Computed properties of KCaTa2O6 (Cmmm)

KCaTa2O6 was modelled from KCaNb2O6 (Cmmm; itself a constructed crystal) by replacing Nb by Ta.

Method
VASP relaxed the cell in r2SCAN, with PBE PAW potentials (O, K_sv, Ca_sv, Ta_pv), a 520 eV cutoff, Gaussian smearing of 0.1 eV. A copy was also relaxed with the machine-learned potential SevenNet-0 and GAM (VASP).

Computing times, on virtual CPUs of a shared Intel Xeon server
Method | k-points | One run
r2SCAN (VASP) | 6×6×8 | not given
r2SCAN (GPAW) | 6×6×8 | 5.4 min on 8 CPUs
GAM (VASP) | 6×6×8 | not given
TPSS (VASP) | 6×6×8 | not given
HSE06 (VASP) | 6×6×8 | not given
HSEsol (VASP) | 6×6×8 | not given
SevenNet-0 | n/a | under 1 s on 1 CPU
One run is the wall time to compute the 10-atom cell from scratch, at fixed geometry with those k-points, plus any analysis of its bands, orbitals and charges, which differs between methods. HSE06 (VASP) takes its exact exchange from every second k-point along each axis. HSEsol (VASP) takes its exact exchange from every second k-point along each axis.

GAM is a nonseparable gradient functional of the Minnesota family, made for molecules, including those with transition metals. The density of states is a broadened average over interpolated bands, and can be 20% or more from the value at the Fermi level itself.

Structure
The crystal is orthorhombic (Cmmm). Its primitive cell in POSCAR format:
KCaTa2O6
1.0
-4.003 0 3.968
4.003 0 3.968
0 3.9968 0
O K Ca Ta
6 1 1 2
Direct
0 0.5 0
0.5 0 0
0.2836 0.2836 0.5
0.7164 0.7164 0.5
0.7656 0.2344 0.5
0.2344 0.7656 0.5
0 0 0
0.5 0.5 0
0 0.5 0.5
0.5 0 0.5

Properties
Formation energy (eV/atom): r2SCAN gives −3.053, SevenNet-0 gives −2.794
Volume per atom (Å³): r2SCAN gives 12.70, SevenNet-0 gives 13.02, GAM gives 13.01
Bulk modulus (GPa): SevenNet-0 gives 163
Density of states at E_F (states/eV per atom): r2SCAN gives 0.17, GAM gives 0.19

It has no band gap in r2SCAN, and the states at the Fermi level are mainly Ta d. It has none in HSE06 or HSEsol either.

Stability
At 0 K, SevenNet-0 finds it unstable, with imaginary vibration at the zone centre (down to 69i cm⁻¹).